Relaxed structures from a DFT study of As on Si's site next to Mg on Si's site in SiC (P63mc); 4H polytype

They can include metastable forms, forms that only their symmetry keeps from distorting, and reference structures, such as a clean host or a free molecule. Many lattices were held, and may come from another functional. Learned potentials proposed many of the starting structures, and made any amorphous part.

A supercell with the defect (1 As, 48 C, 1 Mg and 46 Si atoms, charge +1, net moment 2 μB), relaxed in r2SCAN:
96
Lattice="9.2337 5.3311 0 -9.2337 5.3311 0 0 5.3311 10.0772" pbc="T T T"
Si -1.538 2.686 0.009
Si 1.541 2.669 0.001
Si 4.609 2.662 0.001
Si -3.081 5.333 0.002
Si 3.072 5.332 0.003
Si 6.133 5.315 0.01
Si -1.535 7.993 0.003
Si 1.543 7.997 -0.001
Si 0.022 10.653 0.017
C -1.543 2.656 1.882
C 1.534 2.666 1.891
C -6.17 5.338 1.872
C -3.084 5.332 1.912
C 0.009 5.338 1.875
C 3.074 5.33 1.89
C 6.154 5.328 1.896
C -4.635 8.001 1.879
C -1.524 8 1.879
C 1.542 7.998 1.89
C 4.617 7.984 1.877
C 0 10.662 1.895
Si 0 1.777 2.519
Si -4.652 4.426 2.491
Si -1.517 4.433 2.49
Si 1.541 4.442 2.514
Si 4.61 4.442 2.522
Si -6.159 7.108 2.515
Si -3.082 7.144 2.503
Si 0.004 7.11 2.511
Si 3.078 7.105 2.516
Si 6.152 7.105 2.517
Si -1.538 9.773 2.518
Si 1.537 9.773 2.521
C -1.34 4.323 4.329
C -3.077 7.31 4.331
C 4.413 9.651 4.325
C 1.561 4.44 4.412
C -6.156 7.106 4.411
C 0.006 7.109 4.411
C 3.069 7.096 4.412
C 6.156 7.101 4.414
C -4.627 9.792 4.415
C -1.529 9.793 4.414
C 1.515 9.772 4.415
C 0.008 12.43 4.413
Mg -3.096 5.324 4.984
Si 0.035 5.338 5.02
Si 3.086 5.332 5.048
Si -7.69 7.994 5.039
Si -4.624 8.011 5.038
Si -1.529 8.013 5.013
Si 1.543 8 5.039
Si -3.081 10.658 5.038
Si 0 10.661 5.048
Si 3.05 10.666 5.045
Si 4.616 7.967 5.051
Si 7.697 7.963 5.055
C 0.032 5.312 6.915
C -4.618 7.994 6.929
C -1.54 8.03 6.915
C 1.539 7.997 6.926
C 4.618 7.996 6.933
C -6.154 10.662 6.931
C -3.078 10.663 6.926
C -0.001 10.665 6.931
C 3.078 10.661 6.927
C -1.541 13.325 6.937
C 1.543 13.327 6.924
C 6.125 10.636 7.056
As -1.558 6.209 7.572
Si 1.561 6.232 7.566
Si -6.156 8.885 7.561
Si -3.101 8.901 7.564
Si 0.018 8.9 7.566
Si 3.08 8.888 7.56
Si 6.152 8.874 7.59
Si -1.542 11.548 7.566
Si -4.616 11.552 7.564
Si 1.542 11.553 7.561
Si 4.607 11.551 7.579
Si 0.005 14.191 7.564
C -1.528 6.225 9.512
C 1.537 6.225 9.451
C -6.157 8.888 9.452
C -3.08 8.885 9.454
C 0.001 8.888 9.453
C 3.075 8.888 9.451
C 6.155 8.865 9.478
C -4.619 11.549 9.455
C -1.541 11.548 9.457
C 1.539 11.556 9.45
C 4.602 11.555 9.47
C 0 14.219 9.451
Si -6.158 10.664 10.068
Si 0.004 10.669 10.068
Si 4.612 13.323 10.075

A supercell with the defect (1 As, 48 C, 1 Mg and 46 Si atoms, charge +1, net moment 2 μB), relaxed in HSE06:
96
Lattice="9.2337 5.3311 0 -9.2337 5.3311 0 0 5.3311 10.0772" pbc="T T T"
Si -1.537 2.686 0.008
Si 1.541 2.67 0.001
Si 4.608 2.662 0.002
Si -3.081 5.332 0.001
Si 3.072 5.332 0.004
Si 6.133 5.315 0.009
Si -1.534 7.992 0.004
Si 0.023 10.653 0.017
C -1.542 2.656 1.882
C 1.534 2.667 1.891
C -6.171 5.339 1.871
C -3.083 5.333 1.912
C 0.01 5.338 1.874
C 3.074 5.33 1.891
C 6.155 5.328 1.896
C -4.634 8.001 1.879
C -1.524 8 1.88
C 1.542 7.999 1.89
C 4.617 7.985 1.877
C 0 10.662 1.896
Si 0.001 1.777 2.518
Si -4.65 4.428 2.48
Si -1.516 4.434 2.482
Si 1.542 4.442 2.514
Si 4.611 4.442 2.522
Si -6.159 7.108 2.515
Si -3.081 7.143 2.502
Si 0.004 7.11 2.511
Si 3.078 7.105 2.515
Si 6.153 7.106 2.517
Si -1.537 9.773 2.519
Si 1.537 9.773 2.52
C -1.333 4.32 4.326
C -3.077 7.303 4.331
C 4.4 9.645 4.321
C 1.563 4.441 4.412
C -6.157 7.108 4.411
C 0.005 7.11 4.411
C 3.069 7.099 4.412
C 6.156 7.101 4.415
C -4.627 9.792 4.416
C -1.529 9.793 4.415
C 1.514 9.773 4.415
C 0.008 12.433 4.413
Mg -3.098 5.324 4.997
Si 0.04 5.341 5.021
Si 3.087 5.332 5.046
Si -7.691 7.997 5.038
Si -4.624 8.013 5.036
Si -1.531 8.014 5.01
Si 1.542 8.002 5.038
Si -3.08 10.656 5.037
Si -0.002 10.663 5.046
Si 3.041 10.673 5.048
Si 4.616 7.959 5.055
Si 7.696 7.958 5.057
C 0.029 5.314 6.917
C -4.617 7.993 6.928
C -1.54 8.026 6.915
C 1.539 7.998 6.926
C 4.618 7.996 6.935
C -6.154 10.662 6.93
C -3.077 10.663 6.926
C -0.001 10.666 6.931
C 3.078 10.661 6.928
C -1.541 13.325 6.938
C 1.542 13.327 6.923
C 6.126 10.633 7.067
As -1.556 6.21 7.574
Si 1.561 6.232 7.566
Si -6.155 8.884 7.56
Si -3.1 8.9 7.563
Si 0.017 8.9 7.565
Si 3.079 8.889 7.56
Si 6.152 8.871 7.596
Si -1.542 11.547 7.567
Si -4.616 11.551 7.564
Si 1.541 11.553 7.561
Si 4.607 11.552 7.582
Si 0.006 14.191 7.564
C 1.536 6.226 9.45
C 1.539 11.556 9.45
C -1.527 6.225 9.509
C -6.157 8.888 9.451
C -3.08 8.884 9.454
C 0.001 8.888 9.452
C 3.075 8.889 9.451
C 6.155 8.864 9.481
C -4.619 11.549 9.455
C -1.54 11.548 9.458
C 4.601 11.556 9.471
C 0 14.219 9.451
Si -6.159 10.664 10.066
Si 0.005 10.669 10.067
Si 1.543 13.329 10.076
Si 4.612 13.324 10.074

A supercell with the defect (1 As, 48 C, 1 Mg and 46 Si atoms, charge +1, net moment 2 μB), relaxed in PBEsol:
96
Lattice="9.2337 5.3311 0 -9.2337 5.3311 0 0 5.3311 10.0772" pbc="T T T"
Si -1.539 2.688 0.01
Si 1.541 2.669 0.002
Si 4.608 2.662 -0.001
Si -3.082 5.333 0.002
Si 3.071 5.331 0.004
Si 6.132 5.315 0.006
Si -1.535 7.992 0.001
Si 1.543 7.998 -0.001
Si 0.023 10.653 0.018
C -1.544 2.655 1.883
C 1.533 2.666 1.892
C -6.17 5.338 1.871
C -3.085 5.332 1.91
C 0.007 5.338 1.875
C 3.073 5.328 1.891
C 6.154 5.326 1.894
C -4.636 8 1.877
C -1.523 8 1.879
C 1.542 7.999 1.89
C 4.617 7.983 1.875
C 0.001 10.661 1.898
Si -0.002 1.778 2.522
Si -4.653 4.423 2.497
Si -1.518 4.433 2.498
Si 1.538 4.442 2.516
Si 4.61 4.44 2.522
Si -6.16 7.107 2.516
Si -3.082 7.143 2.501
Si 0.005 7.11 2.513
Si 3.078 7.105 2.518
Si 6.151 7.104 2.518
Si -1.538 9.773 2.519
Si 1.539 9.773 2.523
C -1.347 4.327 4.331
C -3.076 7.316 4.331
C 4.419 9.651 4.326
C 1.562 4.44 4.412
C -6.157 7.106 4.41
C 0.009 7.11 4.411
C 3.069 7.091 4.411
C 6.157 7.099 4.412
C -4.626 9.79 4.414
C -1.528 9.794 4.414
C 1.517 9.771 4.415
C 0.008 12.427 4.414
Mg -3.096 5.324 4.98
Si 0.029 5.334 5.018
Si 3.086 5.33 5.049
Si -7.691 7.993 5.039
Si -4.626 8.01 5.04
Si -1.525 8.013 5.015
Si 1.546 8 5.039
Si 4.616 7.971 5.048
Si -3.08 10.657 5.038
Si 0.002 10.66 5.049
Si 3.057 10.663 5.044
Si 7.697 7.97 5.051
C 0.033 5.312 6.915
C -4.618 7.995 6.93
C -1.539 8.032 6.916
C 1.539 7.998 6.927
C 4.617 7.996 6.931
C -6.153 10.661 6.931
C -3.077 10.664 6.925
C -0.001 10.666 6.932
C 3.078 10.66 6.927
C -1.541 13.325 6.935
C 1.543 13.327 6.923
C 6.124 10.639 7.059
As -1.555 6.211 7.572
Si 1.561 6.232 7.566
Si -6.156 8.885 7.561
Si -3.1 8.902 7.564
Si 0.019 8.902 7.567
Si 3.08 8.889 7.559
Si 6.152 8.872 7.588
Si -1.543 11.55 7.565
Si -4.616 11.553 7.563
Si 1.542 11.553 7.56
Si 4.603 11.553 7.579
Si 0.005 14.191 7.563
C 1.538 11.556 9.45
C -1.528 6.226 9.515
C 1.536 6.226 9.45
C -6.157 8.888 9.452
C -3.081 8.885 9.454
C 0.001 8.888 9.454
C 3.074 8.888 9.45
C 6.155 8.864 9.477
C -4.619 11.549 9.454
C -1.541 11.548 9.456
C 4.6 11.556 9.469
C 0.001 14.219 9.45
Si -6.158 10.664 10.067
Si 0.003 10.669 10.068
Si 4.612 13.324 10.075

A supercell with the defect (1 As, 48 C, 1 Mg and 46 Si atoms, charge +1, net moment 2 μB), relaxed in RPBE:
96
Lattice="9.2337 5.3311 0 -9.2337 5.3311 0 0 5.3311 10.0772" pbc="T T T"
Si -1.538 2.688 0.01
Si 1.541 2.669 0.002
Si 4.608 2.662 0
Si -3.082 5.333 0.003
Si 3.071 5.332 0.004
Si 6.132 5.314 0.007
Si -1.535 7.992 0.001
Si 1.543 7.998 -0.001
Si 0.023 10.653 0.019
C -1.544 2.656 1.884
C 1.533 2.666 1.892
C -6.17 5.338 1.871
C -3.085 5.332 1.912
C 0.008 5.338 1.875
C 3.073 5.329 1.891
C 6.154 5.326 1.896
C -4.636 8 1.878
C -1.523 8 1.879
C 1.543 7.999 1.89
C 4.617 7.983 1.875
C 0.001 10.661 1.898
Si -0.001 1.778 2.521
Si -4.652 4.424 2.495
Si -1.518 4.433 2.496
Si 1.539 4.442 2.516
Si 4.61 4.441 2.522
Si -6.16 7.107 2.516
Si -3.082 7.143 2.5
Si 0.005 7.11 2.512
Si 3.078 7.105 2.517
Si 6.152 7.104 2.518
Si -1.538 9.773 2.519
Si 1.539 9.773 2.523
C -1.347 4.328 4.331
C -3.076 7.315 4.331
C 4.417 9.651 4.325
C 1.563 4.44 4.411
C -6.156 7.105 4.41
C 0.008 7.11 4.411
C 3.069 7.092 4.411
C 6.157 7.1 4.413
C -4.626 9.79 4.415
C -1.529 9.794 4.413
C 1.516 9.771 4.415
C 0.008 12.428 4.414
Mg -3.097 5.324 4.978
Si 0.031 5.334 5.017
Si 3.087 5.33 5.049
Si -7.69 7.993 5.039
Si -4.626 8.01 5.041
Si -1.525 8.014 5.014
Si 1.545 8 5.039
Si 4.616 7.97 5.049
Si -3.08 10.658 5.038
Si 0.002 10.661 5.049
Si 3.055 10.664 5.045
Si 7.697 7.969 5.052
C 0.038 5.309 6.913
C -4.618 7.994 6.93
C -1.539 8.038 6.914
C 1.539 7.997 6.927
C 4.616 7.995 6.932
C -6.153 10.661 6.931
C -3.078 10.665 6.926
C -0.001 10.667 6.932
C 3.077 10.66 6.927
C -1.541 13.326 6.936
C 1.544 13.326 6.923
C 6.118 10.635 7.054
As -1.557 6.21 7.572
Si 1.562 6.231 7.566
Si -6.156 8.885 7.562
Si -3.101 8.903 7.564
Si 0.019 8.902 7.567
Si 3.079 8.888 7.56
Si 6.151 8.872 7.589
Si -1.542 11.55 7.565
Si -4.616 11.553 7.563
Si 1.542 11.553 7.561
Si 4.603 11.552 7.58
Si 0.006 14.19 7.563
C 1.538 11.556 9.45
C -1.528 6.225 9.519
C 1.536 6.226 9.45
C -6.157 8.888 9.451
C -3.081 8.885 9.454
C 0.001 8.888 9.454
C 3.074 8.888 9.45
C 6.155 8.864 9.477
C -4.619 11.549 9.454
C -1.541 11.548 9.457
C 4.6 11.556 9.469
C 0.001 14.219 9.45
Si -6.158 10.664 10.067
Si 0.003 10.669 10.067
Si 4.612 13.324 10.074

A supercell with the defect (1 As, 80 C, 1 Mg and 78 Si atoms, charge +1, net moment 2 μB), relaxed in r2SCAN:
160
Lattice="-6.1558 10.6622 0 7.6948 -2.6655 -10.0772 -12.3116 -5.3311 0" pbc="T T T"
Si -3.086 -5.331 -10.067
Si -0.024 -5.346 -10.062
Si -1.544 -2.663 -10.065
Si 4.621 -2.666 -10.075
Si 1.543 -2.642 -10.055
Si 0.001 0.003 -10.076
Si -7.699 2.657 -10.066
Si -4.618 2.659 -10.064
Si -3.054 5.32 -10.053
C -6.158 -5.345 -8.208
C -3.082 -5.333 -8.18
C -7.696 -2.665 -8.168
C -4.605 -2.659 -8.207
C -1.535 -2.66 -8.181
C 1.539 -2.665 -8.18
C 4.616 -2.668 -8.189
C -9.247 0.006 -8.208
C -6.144 0.008 -8.206
C -3.074 0.003 -8.188
C 0.001 0.002 -8.188
C 3.077 -0.015 -8.208
C -10.776 2.664 -8.191
C -7.699 2.663 -8.18
C -4.612 2.667 -8.181
C -1.542 2.668 -8.19
C 1.525 2.673 -8.209
C -6.156 5.331 -8.18
C -3.076 5.331 -8.178
C -0.003 5.332 -8.19
Si -4.619 -6.223 -7.56
Si -6.128 -3.57 -7.586
Si -3.073 -3.553 -7.561
Si -0.001 -3.554 -7.554
Si -7.696 -0.853 -7.582
Si -4.614 -0.886 -7.572
Si -1.538 -0.885 -7.555
Si 1.536 -0.888 -7.556
Si 4.616 -0.891 -7.565
Si -9.239 1.778 -7.56
Si -6.154 1.782 -7.56
Si -3.077 1.778 -7.555
Si -0.005 1.779 -7.562
Si 3.046 1.76 -7.593
Si -7.699 4.441 -7.553
Si -4.617 4.442 -7.552
Si -1.537 4.441 -7.552
Si 1.536 4.444 -7.566
Si -3.076 7.109 -7.553
Si -0.001 7.108 -7.558
C -9.449 -3.679 -5.756
C -7.697 -6.226 -5.666
C -5.97 -3.666 -5.75
C -3.046 -3.554 -5.664
C -10.779 -0.886 -5.667
C -4.614 -0.886 -5.67
C -1.538 -0.886 -5.661
C 1.524 -0.909 -5.663
C -7.699 -0.676 -5.749
C -12.316 1.775 -5.662
C -9.244 1.796 -5.664
C -6.143 1.805 -5.662
C -3.082 1.779 -5.661
C -0.029 1.777 -5.666
C -10.763 4.427 -5.665
C -7.692 4.444 -5.66
C -4.614 4.45 -5.66
C -1.541 4.443 -5.66
C -6.151 7.105 -5.661
C -3.076 7.107 -5.661
Mg -7.713 -2.673 -5.093
Si -4.587 -2.665 -5.064
Si -6.145 0.024 -5.068
Si -6.156 -5.355 -5.03
Si -1.521 -2.66 -5.037
Si -9.25 0.011 -5.033
Si -3.072 0.004 -5.041
Si -0.001 0.002 -5.037
Si 3.071 -0.034 -5.028
Si -10.785 2.658 -5.03
Si -7.695 2.668 -5.039
Si -4.607 2.679 -5.036
Si -1.552 2.672 -5.034
Si 1.505 2.675 -5.03
Si -9.23 5.329 -5.04
Si -6.153 5.33 -5.036
Si -3.075 5.333 -5.037
Si -0.006 5.332 -5.037
Si -4.614 7.982 -5.033
Si -1.54 7.99 -5.036
C -4.586 -2.684 -3.162
C -6.157 0.034 -3.163
C -3.078 -0.002 -3.152
C 0.002 0 -3.151
C -7.694 2.666 -3.151
C -9.232 5.33 -3.152
C -3.077 5.331 -3.151
C -7.691 7.996 -3.152
C -9.234 -5.333 -3.145
C -10.773 -2.667 -3.146
C -12.312 -0.001 -3.148
C -9.235 -0.003 -3.144
C -13.85 2.664 -3.148
C -10.774 2.664 -3.147
C -4.616 2.669 -3.149
C -1.54 2.666 -3.148
C -12.314 5.329 -3.144
C -6.156 5.331 -3.15
C -4.616 7.994 -3.148
C -7.731 -2.69 -3.014
Si -7.699 -4.456 -2.486
Si -10.773 -4.444 -2.515
Si -12.313 -1.777 -2.516
Si -9.245 -1.776 -2.488
As -6.173 -1.789 -2.501
Si -3.052 -1.77 -2.511
Si -13.851 0.887 -2.518
Si -10.775 0.888 -2.515
Si -7.715 0.903 -2.511
Si -4.597 0.902 -2.514
Si -1.534 0.889 -2.52
Si -12.312 3.549 -2.514
Si -15.389 3.55 -2.514
Si -9.234 3.552 -2.518
Si -6.156 3.556 -2.519
Si -3.075 3.558 -2.517
Si -10.769 6.192 -2.511
Si -7.693 6.219 -2.52
Si -4.615 6.217 -2.519
Si -6.151 8.886 -2.52
C -10.771 -4.442 -0.62
C -12.313 -1.778 -0.624
C -9.249 -1.768 -0.596
C -6.142 -1.771 -0.559
C -13.85 0.888 -0.624
C -10.769 0.892 -0.625
C -7.694 0.886 -0.621
C -4.614 0.885 -0.628
C -1.539 0.884 -0.63
C -15.39 3.551 -0.624
C -12.306 3.554 -0.624
C -9.232 3.555 -0.625
C -6.156 3.553 -0.628
C -3.077 3.555 -0.625
C -13.851 6.199 -0.595
C -10.775 6.22 -0.621
C -7.698 6.222 -0.63
C -4.617 6.218 -0.626
C -9.231 8.885 -0.623
C -6.157 8.886 -0.63
Si -12.307 0.002 -0.01
Si 0 -0.001 -0.002
Si -13.846 2.667 -0.009
Si -10.77 2.666 0
Si -4.616 2.665 -0.012
Si -1.54 2.661 -0.011
Si -9.232 5.33 0.001
Si -6.16 5.334 -0.013
Si -3.078 5.331 -0.001
Si -7.69 7.995 0
Si -4.622 7.997 -0.011
